Relaxed structures from a DFT study of Ca on Ga's site at the inversion domain boundary of the type IDB* on (10-10) in GaN (P63mc)

They can include metastable forms and reference structures, such as a clean host or a free molecule. Learned potentials proposed many of the starting structures, and made any amorphous part.

A guest at one site (CaGa143N144, charge -1), relaxed in r2SCAN:
288
Lattice="9.551 0 0 0 10.3685 0 0 0 33.1744" pbc="T T T"
N 0.001 3.199 0.845
N 3.183 3.199 0.845
N 6.368 3.2 0.818
Ga 3.185 5.152 0.865
Ga 6.368 5.151 0.857
Ga 9.55 5.152 0.865
N 0 8.383 0.859
N 3.184 8.383 0.859
N 6.368 8.382 0.854
Ga 0.001 10.336 0.871
Ga 3.183 10.336 0.871
Ga 6.368 10.333 0.866
N 1.592 0.61 1.778
N 4.777 0.604 1.774
N 7.958 0.604 1.774
Ga 1.592 2.564 1.78
Ga 4.787 2.558 1.752
Ga 7.948 2.558 1.752
N 1.592 5.792 1.768
N 4.78 5.795 1.766
N 7.955 5.795 1.766
Ga 1.592 7.745 1.787
Ga 4.778 7.746 1.785
Ga 7.957 7.746 1.785
N 1.592 3.199 3.606
N 4.802 3.2 3.554
N 7.933 3.2 3.554
Ga 4.779 5.147 3.614
Ga 7.956 5.147 3.614
Ga 1.592 5.154 3.621
N 1.592 8.399 3.612
N 4.784 8.392 3.612
N 7.951 8.392 3.612
Ga 4.777 10.346 3.634
Ga 7.958 10.346 3.634
Ga 1.592 10.353 3.636
N 3.186 0.604 4.549
N 6.367 0.617 4.543
N 9.549 0.604 4.549
Ga 3.22 2.564 4.504
Ga 6.368 2.574 4.532
Ga 9.515 2.564 4.504
N 3.187 5.819 4.5
N 6.368 5.787 4.539
N 9.548 5.819 4.5
Ga 6.367 7.738 4.539
Ga 3.186 7.756 4.525
Ga 9.549 7.756 4.525
N 3.411 3.296 6.221
N 9.324 3.296 6.221
Ga 3.238 5.173 6.345
Ga 9.496 5.173 6.345
N 6.367 3.199 6.38
Ga 6.367 5.135 6.397
N 3.19 8.366 6.37
N 6.367 8.402 6.373
N 9.545 8.366 6.37
Ga 0.02 10.329 6.424
Ga 3.164 10.329 6.424
Ga 6.367 10.344 6.396
N 4.776 0.584 7.288
N 7.959 0.584 7.288
Ga 4.792 2.572 7.254
Ga 7.943 2.572 7.254
Ca 1.592 2.79 7.343
N 1.592 5.709 7.266
N 4.795 5.805 7.282
N 7.94 5.805 7.282
Ga 1.592 7.751 7.269
Ga 4.783 7.767 7.271
Ga 7.952 7.767 7.271
N 1.592 0.443 7.357
Ga 4.769 0.652 9.231
Ga 7.966 0.652 9.231
N 4.767 2.632 9.23
N 7.968 2.632 9.231
Ga 1.592 5.811 9.227
Ga 4.776 5.836 9.224
Ga 7.959 5.836 9.224
N 1.592 7.785 9.223
N 4.778 7.819 9.226
N 7.957 7.819 9.226
Ga 1.592 0.648 9.26
N 1.592 2.552 9.545
N 3.199 0.001 10.146
N 6.367 0.027 10.127
N 9.536 0.001 10.146
Ga 6.367 3.254 10.102
N 3.192 5.199 10.131
N 6.367 5.203 10.122
N 9.542 5.199 10.131
Ga 0.001 8.437 10.101
Ga 3.183 8.437 10.101
Ga 6.367 8.452 10.103
Ga 3.199 3.244 10.19
Ga 9.536 3.244 10.19
Ga 3.189 0.672 11.968
Ga 6.367 0.673 11.962
Ga 9.546 0.672 11.968
N 3.217 2.617 12.043
N 6.367 2.624 11.97
N 9.517 2.617 12.043
Ga 3.185 5.853 11.963
Ga 6.367 5.857 11.956
Ga 9.549 5.853 11.963
N 0 7.801 11.963
N 3.184 7.801 11.963
N 6.367 7.807 11.958
N 1.592 0.028 12.886
N 4.781 0.025 12.891
N 7.953 0.025 12.891
Ga 1.592 3.248 12.886
Ga 4.795 3.262 12.908
Ga 7.939 3.262 12.908
N 1.592 5.208 12.881
N 4.781 5.218 12.887
N 7.954 5.218 12.887
Ga 1.592 8.443 12.867
Ga 4.776 8.443 12.868
Ga 7.959 8.443 12.868
Ga 1.592 0.671 14.714
Ga 4.778 0.67 14.718
Ga 7.956 0.67 14.718
N 1.592 2.622 14.74
Ga 1.592 5.853 14.71
Ga 4.777 5.858 14.715
Ga 7.958 5.858 14.715
N 1.592 7.806 14.718
N 4.776 7.809 14.72
N 7.959 7.809 14.72
N 4.786 2.622 14.751
N 7.948 2.622 14.751
N 0 0.031 15.64
N 3.184 0.031 15.64
N 6.367 0.03 15.646
Ga 3.185 3.262 15.638
Ga 9.55 3.262 15.638
N 0 5.216 15.637
N 3.184 5.216 15.637
N 6.367 5.219 15.644
Ga 0 8.448 15.627
Ga 3.183 8.448 15.627
Ga 6.367 8.448 15.63
Ga 6.367 3.265 15.657
Ga 0 0.673 17.469
Ga 3.184 0.673 17.469
Ga 6.367 0.672 17.473
N 0 2.626 17.483
N 3.184 2.626 17.483
N 6.367 2.625 17.495
Ga 0 5.857 17.467
Ga 3.183 5.857 17.467
Ga 6.367 5.859 17.472
N 0 7.81 17.473
N 3.184 7.81 17.473
N 6.367 7.811 17.476
N 1.592 0.034 18.392
N 4.774 0.034 18.394
N 7.96 0.034 18.394
Ga 1.592 3.266 18.388
Ga 4.774 3.266 18.393
Ga 7.961 3.266 18.393
N 1.592 5.219 18.391
N 4.775 5.219 18.392
N 7.96 5.219 18.392
Ga 1.592 8.45 18.382
Ga 4.775 8.451 18.384
Ga 7.96 8.451 18.384
Ga 1.592 0.673 20.225
Ga 4.775 0.673 20.227
Ga 7.96 0.673 20.227
N 1.592 2.627 20.23
N 4.775 2.627 20.233
N 7.96 2.627 20.233
Ga 1.592 5.857 20.224
Ga 4.775 5.858 20.225
Ga 7.96 5.858 20.225
N 1.592 7.811 20.226
N 4.775 7.811 20.227
N 7.959 7.811 20.227
N 0.001 0.036 21.144
N 3.183 0.036 21.144
N 6.367 0.036 21.144
Ga 0.001 3.271 21.136
Ga 3.183 3.271 21.136
Ga 6.367 3.271 21.135
N 0.001 5.221 21.143
N 3.183 5.221 21.143
N 6.367 5.221 21.143
Ga 0 8.455 21.132
Ga 3.183 8.455 21.132
Ga 6.367 8.455 21.132
Ga 0 0.674 22.988
Ga 3.184 0.674 22.988
Ga 6.367 0.674 22.988
N 0 2.618 22.976
N 3.183 2.618 22.976
N 6.367 2.618 22.976
Ga 0 5.859 22.987
Ga 3.184 5.859 22.987
Ga 6.367 5.859 22.987
N 0 7.803 22.974
N 3.184 7.803 22.974
N 6.367 7.803 22.974
N 1.592 0.045 23.867
N 4.776 0.045 23.867
N 7.959 0.045 23.867
Ga 1.592 3.249 23.858
Ga 4.776 3.249 23.858
Ga 7.959 3.249 23.858
N 1.592 5.23 23.866
N 4.776 5.23 23.866
N 7.959 5.23 23.866
Ga 1.592 8.433 23.858
Ga 4.776 8.433 23.858
Ga 7.959 8.433 23.858
N 1.592 3.182 25.8
N 4.776 3.182 25.801
N 7.959 3.182 25.801
Ga 1.592 5.163 25.811
Ga 4.776 5.163 25.811
Ga 7.959 5.163 25.811
N 1.592 8.366 25.802
N 4.776 8.366 25.802
N 7.959 8.366 25.802
Ga 1.592 10.347 25.812
Ga 4.776 10.347 25.812
Ga 7.959 10.347 25.812
N 0 0.609 26.694
N 3.184 0.609 26.694
N 6.367 0.609 26.694
Ga 0.001 2.553 26.681
Ga 3.183 2.553 26.681
Ga 6.367 2.553 26.681
N 0 5.794 26.693
N 3.184 5.794 26.693
N 6.367 5.794 26.693
Ga 0 7.738 26.684
Ga 3.184 7.738 26.684
Ga 6.367 7.738 26.684
N 0.001 3.193 28.52
N 3.183 3.193 28.52
N 6.368 3.192 28.521
Ga 0.001 5.142 28.536
Ga 3.183 5.142 28.536
Ga 6.368 5.142 28.536
N 0.001 8.376 28.525
N 3.183 8.376 28.525
N 6.368 8.376 28.526
Ga 0.001 10.326 28.538
Ga 3.183 10.325 28.538
Ga 6.368 10.326 28.538
N 1.592 0.601 29.442
N 4.775 0.601 29.441
N 7.96 0.601 29.441
Ga 1.592 2.556 29.442
Ga 4.774 2.555 29.439
Ga 7.961 2.555 29.439
N 1.592 5.786 29.44
N 4.775 5.787 29.438
N 7.96 5.787 29.438
Ga 1.592 7.74 29.447
Ga 4.775 7.74 29.446
Ga 7.96 7.74 29.446
N 1.592 3.195 31.271
N 4.772 3.195 31.266
N 7.963 3.195 31.266
Ga 1.592 5.148 31.286
Ga 4.775 5.147 31.283
Ga 7.96 5.147 31.283
N 1.592 8.379 31.279
N 4.775 8.379 31.277
N 7.96 8.379 31.277
Ga 1.592 10.332 31.288
Ga 4.774 10.331 31.287
Ga 7.961 10.331 31.287
N 0 0.603 32.196
N 3.184 0.603 32.196
N 6.368 0.602 32.191
Ga 0.002 2.557 32.196
Ga 3.182 2.557 32.196
Ga 6.368 2.555 32.179
N 0 5.789 32.191
N 3.184 5.789 32.191
N 6.368 5.79 32.185
Ga 0 7.741 32.205
Ga 3.184 7.741 32.205
Ga 6.368 7.741 32.201

A guest at one site (CaGa143N144, charge -1), relaxed in r2SCAN:
288
Lattice="9.551 0 0 0 10.3685 0 0 0 33.1744" pbc="T T T"
Ga 3.2 10.319 0.838
Ga 6.351 10.319 0.838
N 0 3.184 0.859
N 3.189 3.188 0.85
N 6.363 3.188 0.85
Ga 0 5.137 0.872
Ga 3.186 5.138 0.867
Ga 6.365 5.138 0.867
N 0 8.373 0.855
N 3.19 8.366 0.851
N 6.361 8.366 0.851
Ga 0 10.33 0.855
N 1.621 0.592 1.712
N 7.93 0.592 1.712
N 4.776 0.592 1.771
Ga 1.599 2.54 1.779
Ga 4.776 2.546 1.784
Ga 7.953 2.54 1.779
N 1.595 5.781 1.772
N 4.776 5.776 1.783
N 7.956 5.781 1.772
Ga 1.594 7.733 1.779
Ga 4.776 7.729 1.786
Ga 7.958 7.733 1.779
N 1.618 3.201 3.6
N 4.776 3.182 3.616
N 7.934 3.201 3.6
Ga 1.604 5.139 3.621
Ga 4.776 5.137 3.635
Ga 7.947 5.139 3.621
N 1.591 8.366 3.609
N 4.776 8.372 3.615
N 7.96 8.367 3.609
Ga 1.597 10.333 3.565
Ga 4.776 10.327 3.628
Ga 7.954 10.333 3.565
N 0 0.686 4.247
N 3.178 0.583 4.538
N 6.374 0.583 4.538
Ga 3.183 2.536 4.541
Ga 6.369 2.536 4.541
Ga 0 2.564 4.485
N 0 5.729 4.525
N 3.187 5.784 4.546
N 6.365 5.784 4.546
Ga 0 7.686 4.531
Ga 3.181 7.734 4.536
Ga 6.37 7.734 4.536
Ca 0 0.004 6.373
N 0 3.147 6.376
N 3.203 3.206 6.369
N 6.349 3.206 6.369
Ga 0 5.118 6.4
Ga 3.196 5.134 6.398
Ga 6.355 5.134 6.398
N 0 8.144 6.372
N 3.179 8.366 6.378
N 6.372 8.366 6.378
Ga 3.2 10.321 6.416
Ga 6.351 10.321 6.416
N 4.776 0.57 7.287
Ga 4.776 2.543 7.265
Ga 1.626 2.58 7.302
Ga 7.925 2.579 7.302
N 1.607 5.705 7.307
N 7.945 5.705 7.307
N 4.776 5.778 7.29
Ga 1.592 7.694 7.264
Ga 7.959 7.694 7.264
Ga 4.776 7.755 7.267
N 1.801 0.67 7.418
N 7.75 0.67 7.417
Ga 4.776 0.65 9.23
N 4.776 2.636 9.225
Ga 1.597 5.827 9.243
Ga 7.955 5.827 9.243
Ga 4.776 5.854 9.233
N 1.597 7.812 9.223
N 4.776 7.834 9.223
N 7.954 7.812 9.223
Ga 1.63 0.697 9.282
Ga 7.921 0.697 9.282
N 1.585 2.689 9.27
N 7.966 2.689 9.27
N 0 0.044 10.133
Ga 0 3.295 10.135
Ga 3.194 3.277 10.116
Ga 6.358 3.277 10.116
N 0 5.236 10.147
N 3.196 5.223 10.141
N 6.355 5.222 10.141
Ga 0 8.463 10.085
Ga 3.181 8.459 10.103
Ga 6.37 8.459 10.103
N 3.205 0.03 10.177
N 6.346 0.03 10.177
Ga 0 0.687 11.966
Ga 3.195 0.688 11.988
Ga 6.357 0.688 11.988
N 0 2.638 11.985
N 3.189 2.64 11.977
N 6.362 2.64 11.977
Ga 0 5.885 11.969
Ga 3.186 5.875 11.968
Ga 6.365 5.875 11.968
N 0 7.833 11.958
N 3.185 7.822 11.965
N 6.366 7.822 11.965
N 1.592 0.048 12.893
N 4.776 0.043 12.916
N 7.959 0.048 12.893
Ga 1.594 3.277 12.878
Ga 4.776 3.278 12.884
Ga 7.957 3.277 12.878
N 1.592 5.232 12.886
N 4.776 5.231 12.892
N 7.959 5.232 12.886
Ga 1.592 8.464 12.868
Ga 4.776 8.46 12.874
Ga 7.959 8.464 12.868
Ga 1.591 0.687 14.719
Ga 4.776 0.687 14.733
Ga 7.96 0.687 14.719
N 1.593 2.64 14.728
N 4.776 2.64 14.732
N 7.958 2.64 14.728
Ga 1.592 5.872 14.714
Ga 4.776 5.871 14.719
Ga 7.959 5.872 14.714
N 1.592 7.824 14.719
N 4.776 7.823 14.724
N 7.959 7.824 14.719
N 0 0.046 15.643
N 3.181 0.046 15.647
N 6.37 0.046 15.647
Ga 0 3.278 15.632
Ga 3.183 3.279 15.636
Ga 6.368 3.279 15.636
N 0 5.231 15.638
N 3.183 5.231 15.641
N 6.368 5.231 15.641
Ga 0 8.462 15.628
Ga 3.183 8.462 15.63
Ga 6.368 8.462 15.63
Ga 0 0.685 17.471
Ga 3.182 0.685 17.474
Ga 6.369 0.685 17.474
N 0 2.638 17.476
N 3.183 2.638 17.479
N 6.368 2.638 17.479
Ga 0 5.869 17.468
Ga 3.183 5.869 17.47
Ga 6.368 5.869 17.47
N 0 7.822 17.473
N 3.183 7.822 17.474
N 6.368 7.822 17.474
N 1.591 0.044 18.394
N 4.776 0.045 18.393
N 7.96 0.044 18.394
Ga 1.591 3.277 18.387
Ga 4.776 3.277 18.387
Ga 7.96 3.277 18.387
N 1.591 5.229 18.391
N 4.776 5.229 18.391
N 7.96 5.229 18.391
Ga 1.591 8.461 18.384
Ga 4.776 8.461 18.384
Ga 7.96 8.461 18.384
Ga 1.591 0.68 20.227
Ga 4.776 0.68 20.227
Ga 7.96 0.68 20.227
N 1.592 2.634 20.227
N 4.776 2.634 20.228
N 7.96 2.634 20.227
Ga 1.592 5.865 20.226
Ga 4.776 5.865 20.226
Ga 7.959 5.865 20.226
N 1.592 7.818 20.225
N 4.776 7.818 20.225
N 7.959 7.818 20.225
N 0 0.042 21.143
N 3.184 0.042 21.142
N 6.368 0.042 21.142
Ga 0 3.277 21.134
Ga 3.184 3.277 21.134
Ga 6.368 3.277 21.134
N 0 5.226 21.142
N 3.184 5.226 21.142
N 6.368 5.226 21.142
Ga 0 8.461 21.132
Ga 3.184 8.461 21.132
Ga 6.367 8.461 21.132
Ga 0 0.677 22.987
Ga 3.184 0.677 22.987
Ga 6.368 0.677 22.987
N 0 2.621 22.973
N 3.184 2.621 22.973
N 6.368 2.621 22.973
Ga 0 5.861 22.987
Ga 3.184 5.861 22.988
Ga 6.367 5.861 22.988
N 0 7.805 22.971
N 3.184 7.805 22.971
N 6.367 7.805 22.971
N 1.592 0.047 23.864
N 4.776 0.047 23.864
N 7.959 0.047 23.864
Ga 1.592 3.25 23.858
Ga 4.776 3.25 23.858
Ga 7.959 3.25 23.858
N 1.592 5.232 23.866
N 4.776 5.232 23.866
N 7.959 5.232 23.866
Ga 1.592 8.434 23.856
Ga 4.776 8.434 23.856
Ga 7.959 8.434 23.856
N 1.591 3.18 25.8
N 4.776 3.18 25.8
N 7.96 3.18 25.8
Ga 1.592 5.161 25.812
Ga 4.776 5.161 25.813
Ga 7.96 5.161 25.812
N 1.591 8.364 25.799
N 4.776 8.364 25.799
N 7.96 8.364 25.799
Ga 1.591 10.345 25.809
Ga 4.776 10.346 25.809
Ga 7.96 10.345 25.809
N 0 0.607 26.691
N 3.183 0.607 26.688
N 6.368 0.607 26.688
Ga 0 2.551 26.683
Ga 3.183 2.551 26.681
Ga 6.368 2.551 26.681
N 0 5.791 26.695
N 3.183 5.791 26.693
N 6.368 5.791 26.693
Ga 0 7.735 26.682
Ga 3.183 7.735 26.681
Ga 6.368 7.735 26.681
N 0 3.187 28.524
N 3.183 3.187 28.522
N 6.369 3.187 28.522
Ga 0 5.136 28.539
Ga 3.183 5.136 28.538
Ga 6.368 5.136 28.538
N 0 8.371 28.523
N 3.183 8.371 28.522
N 6.368 8.371 28.522
Ga 0 10.321 28.534
Ga 3.182 10.32 28.53
Ga 6.369 10.32 28.53
N 1.592 0.595 29.434
N 4.776 0.596 29.424
N 7.959 0.595 29.434
Ga 1.592 2.549 29.445
Ga 4.776 2.549 29.44
Ga 7.959 2.549 29.445
N 1.592 5.779 29.442
N 4.776 5.779 29.439
N 7.959 5.779 29.442
Ga 1.592 7.733 29.445
Ga 4.776 7.732 29.44
Ga 7.959 7.733 29.445
N 1.592 3.186 31.277
N 4.776 3.187 31.27
N 7.959 3.186 31.277
Ga 1.592 5.138 31.288
Ga 4.776 5.137 31.284
Ga 7.96 5.138 31.288
N 1.592 8.37 31.276
N 4.776 8.368 31.27
N 7.959 8.37 31.276
Ga 1.593 10.323 31.28
Ga 4.776 10.321 31.263
Ga 7.958 10.323 31.28
N 0 0.595 32.179
N 3.193 0.594 32.17
N 6.359 0.594 32.17
Ga 0 2.546 32.204
Ga 3.186 2.546 32.198
Ga 6.365 2.546 32.198
N 0 5.778 32.197
N 3.185 5.777 32.193
N 6.366 5.777 32.193
Ga 0 7.732 32.203
Ga 3.186 7.729 32.198
Ga 6.366 7.729 32.198

A guest at one site (CaGa143N144, charge -1), relaxed in r2SCAN:
288
Lattice="9.551 0 0 0 10.3685 0 0 0 33.1744" pbc="T T T"
N 3.208 3.198 0.804
N 6.342 3.198 0.804
N -0.001 3.194 0.85
Ga -0.001 5.147 0.867
Ga 3.185 5.145 0.862
Ga 6.365 5.145 0.862
N -0.001 8.394 0.858
N 3.19 8.388 0.855
N 6.36 8.388 0.855
Ga -0.001 10.348 0.875
Ga 3.186 10.342 0.869
Ga 6.364 10.342 0.869
N 1.596 0.604 1.782
N 4.775 0.614 1.783
N 7.954 0.604 1.782
Ga 1.626 2.57 1.758
Ga 4.775 2.574 1.78
Ga 7.924 2.57 1.758
N 1.593 5.808 1.753
N 4.775 5.788 1.784
N 7.957 5.808 1.753
Ga 1.594 7.745 1.774
Ga 4.775 7.743 1.789
Ga 7.956 7.745 1.774
N 1.794 3.289 3.488
N 7.755 3.289 3.488
N 4.775 3.195 3.624
Ga 4.775 5.142 3.634
Ga 1.628 5.173 3.605
Ga 7.922 5.174 3.605
N 1.607 8.339 3.615
N 7.943 8.339 3.615
N 4.775 8.395 3.621
Ga 1.587 10.301 3.632
Ga 4.775 10.348 3.632
Ga 7.963 10.301 3.632
N 3.179 0.603 4.55
N 6.37 0.603 4.55
Ga 3.195 2.564 4.519
Ga 6.354 2.564 4.519
Ga -0.001 7.731 4.545
Ga 3.194 7.743 4.545
Ga 6.356 7.743 4.545
N -0.001 0.384 4.556
Ca -0.001 2.625 4.595
N -0.001 5.748 4.556
N 3.201 5.808 4.561
N 6.348 5.808 4.561
N 3.175 3.202 6.395
N 6.375 3.202 6.395
Ga 3.183 5.15 6.394
Ga 6.367 5.15 6.394
N -0.001 8.35 6.413
N 3.188 8.406 6.391
N 6.361 8.406 6.391
Ga -0.001 10.3 6.403
Ga 3.178 10.351 6.399
Ga 6.371 10.351 6.399
Ga -0.001 5.183 6.458
N -0.001 3.317 6.724
N 1.588 0.592 7.303
N 4.775 0.601 7.29
N 7.961 0.592 7.303
Ga 4.775 2.581 7.273
N 1.62 5.809 7.296
N 4.775 5.777 7.288
N 7.929 5.809 7.296
Ga 1.605 7.767 7.284
Ga 4.775 7.76 7.271
Ga 7.945 7.767 7.284
Ga 1.601 2.592 7.351
Ga 7.949 2.592 7.351
Ga 1.595 0.637 9.243
Ga 7.954 0.637 9.243
Ga 4.775 0.656 9.229
N 4.775 2.636 9.237
Ga 1.597 5.839 9.23
Ga 4.775 5.833 9.226
Ga 7.953 5.839 9.23
N 1.594 7.823 9.243
N 4.775 7.814 9.23
N 7.956 7.823 9.243
N 1.615 2.605 9.301
N 7.934 2.605 9.301
N -0.001 0.015 10.137
N 3.193 0.016 10.135
N 6.357 0.016 10.135
Ga -0.001 3.254 10.105
Ga 3.195 3.259 10.134
Ga 6.355 3.259 10.134
N -0.001 5.203 10.12
N 3.186 5.206 10.133
N 6.363 5.206 10.133
Ga -0.001 8.443 10.111
Ga 3.189 8.443 10.111
Ga 6.361 8.443 10.111
Ga -0.001 0.678 11.962
Ga 3.186 0.674 11.964
Ga 6.364 0.674 11.964
N -0.001 2.626 11.973
N 3.192 2.622 11.986
N 6.358 2.622 11.986
Ga -0.001 5.854 11.955
Ga 3.185 5.859 11.962
Ga 6.365 5.859 11.962
N -0.001 7.804 11.966
N 3.185 7.807 11.967
N 6.365 7.807 11.967
N 1.592 0.031 12.881
N 4.775 0.029 12.887
N 7.958 0.031 12.881
Ga 1.591 3.26 12.875
Ga 4.775 3.263 12.891
Ga 7.959 3.26 12.875
N 1.591 5.215 12.879
N 4.775 5.217 12.885
N 7.959 5.215 12.879
Ga 1.591 8.445 12.87
Ga 4.775 8.446 12.874
Ga 7.959 8.445 12.87
Ga 1.592 0.673 14.711
Ga 4.775 0.672 14.715
Ga 7.958 0.673 14.711
N 1.592 2.625 14.722
N 4.775 2.624 14.733
N 7.958 2.625 14.722
Ga 1.591 5.857 14.709
Ga 4.775 5.858 14.714
Ga 7.959 5.857 14.709
N 1.592 7.81 14.717
N 4.775 7.81 14.721
N 7.959 7.81 14.717
N 0 0.033 15.633
N 3.182 0.033 15.635
N 6.368 0.033 15.635
Ga 0 3.265 15.629
Ga 3.181 3.265 15.633
Ga 6.369 3.265 15.633
N -0.001 5.218 15.632
N 3.182 5.218 15.634
N 6.368 5.218 15.634
Ga 0 8.449 15.626
Ga 3.182 8.449 15.628
Ga 6.368 8.449 15.628
Ga 0 0.674 17.465
Ga 3.183 0.674 17.467
Ga 6.367 0.674 17.467
N 0 2.627 17.471
N 3.182 2.627 17.474
N 6.368 2.627 17.474
Ga 0 5.858 17.464
Ga 3.183 5.858 17.465
Ga 6.367 5.858 17.465
N 0 7.811 17.469
N 3.183 7.811 17.47
N 6.367 7.811 17.47
N 1.591 0.035 18.386
N 4.775 0.035 18.386
N 7.959 0.035 18.386
Ga 1.591 3.267 18.383
Ga 4.775 3.267 18.383
Ga 7.96 3.267 18.383
N 1.591 5.22 18.385
N 4.775 5.22 18.385
N 7.959 5.22 18.385
Ga 1.591 8.451 18.381
Ga 4.775 8.451 18.381
Ga 7.959 8.451 18.381
Ga 1.591 0.673 20.222
Ga 4.775 0.673 20.222
Ga 7.959 0.673 20.222
N 1.591 2.627 20.222
N 4.775 2.627 20.222
N 7.959 2.627 20.222
Ga 1.591 5.857 20.221
Ga 4.775 5.857 20.221
Ga 7.959 5.857 20.221
N 1.591 7.811 20.221
N 4.775 7.811 20.221
N 7.959 7.811 20.221
N 0 0.036 21.137
N 3.183 0.036 21.137
N 6.367 0.036 21.137
Ga 0 3.271 21.129
Ga 3.183 3.271 21.129
Ga 6.367 3.271 21.129
N 0 5.22 21.136
N 3.183 5.22 21.136
N 6.367 5.22 21.136
Ga 0 8.455 21.13
Ga 3.183 8.455 21.13
Ga 6.367 8.455 21.13
Ga 0 0.673 22.984
Ga 3.183 0.673 22.984
Ga 6.367 0.673 22.984
N 0 2.617 22.966
N 3.183 2.617 22.967
N 6.367 2.617 22.967
Ga 0 5.858 22.983
Ga 3.183 5.858 22.983
Ga 6.367 5.858 22.983
N 0 7.802 22.968
N 3.183 7.802 22.968
N 6.367 7.802 22.968
N 1.591 0.044 23.86
N 4.775 0.044 23.86
N 7.959 0.044 23.86
Ga 1.591 3.248 23.853
Ga 4.775 3.248 23.853
Ga 7.959 3.248 23.853
N 1.591 5.229 23.859
N 4.775 5.229 23.859
N 7.959 5.229 23.859
Ga 1.591 8.431 23.856
Ga 4.775 8.431 23.856
Ga 7.959 8.431 23.856
N 1.59 3.18 25.791
N 4.775 3.18 25.793
N 7.96 3.18 25.791
Ga 1.591 5.161 25.808
Ga 4.775 5.161 25.808
Ga 7.959 5.161 25.808
N 1.591 8.364 25.796
N 4.775 8.364 25.797
N 7.959 8.364 25.796
Ga 1.591 10.345 25.809
Ga 4.775 10.345 25.81
Ga 7.959 10.345 25.809
N 0 0.607 26.689
N 3.183 0.607 26.687
N 6.368 0.607 26.687
Ga 0 2.552 26.677
Ga 3.182 2.552 26.674
Ga 6.369 2.552 26.674
N 0 5.792 26.688
N 3.183 5.792 26.686
N 6.367 5.792 26.686
Ga 0 7.736 26.683
Ga 3.183 7.736 26.681
Ga 6.368 7.736 26.681
N 0 3.192 28.514
N 3.18 3.191 28.51
N 6.37 3.191 28.51
Ga 0 5.141 28.536
Ga 3.182 5.141 28.533
Ga 6.368 5.141 28.533
N 0 8.375 28.522
N 3.182 8.375 28.52
N 6.368 8.375 28.52
Ga 0 10.325 28.537
Ga 3.182 10.324 28.535
Ga 6.368 10.324 28.535
N 1.591 0.601 29.438
N 4.775 0.6 29.432
N 7.959 0.601 29.438
Ga 1.59 2.556 29.438
Ga 4.775 2.554 29.423
Ga 7.96 2.556 29.438
N 1.592 5.786 29.436
N 4.775 5.787 29.431
N 7.958 5.786 29.436
Ga 1.591 7.739 29.447
Ga 4.775 7.739 29.442
Ga 7.959 7.739 29.447
N 4.775 3.197 31.239
N 1.59 3.195 31.264
N 7.96 3.195 31.264
Ga 1.592 5.148 31.286
Ga 4.775 5.148 31.278
Ga 7.958 5.148 31.286
N 1.591 8.379 31.277
N 4.775 8.378 31.271
N 7.959 8.379 31.277
Ga 1.591 10.332 31.288
Ga 4.775 10.329 31.281
Ga 7.96 10.332 31.288
N 0 0.606 32.193
N 3.186 0.602 32.188
N 6.365 0.602 32.188
Ga 0 2.56 32.199
Ga 3.193 2.556 32.173
Ga 6.357 2.556 32.173
N 0 5.789 32.189
N 3.186 5.791 32.187
N 6.364 5.791 32.187
Ga 0 7.742 32.207
Ga 3.185 7.743 32.203
Ga 6.365 7.743 32.203
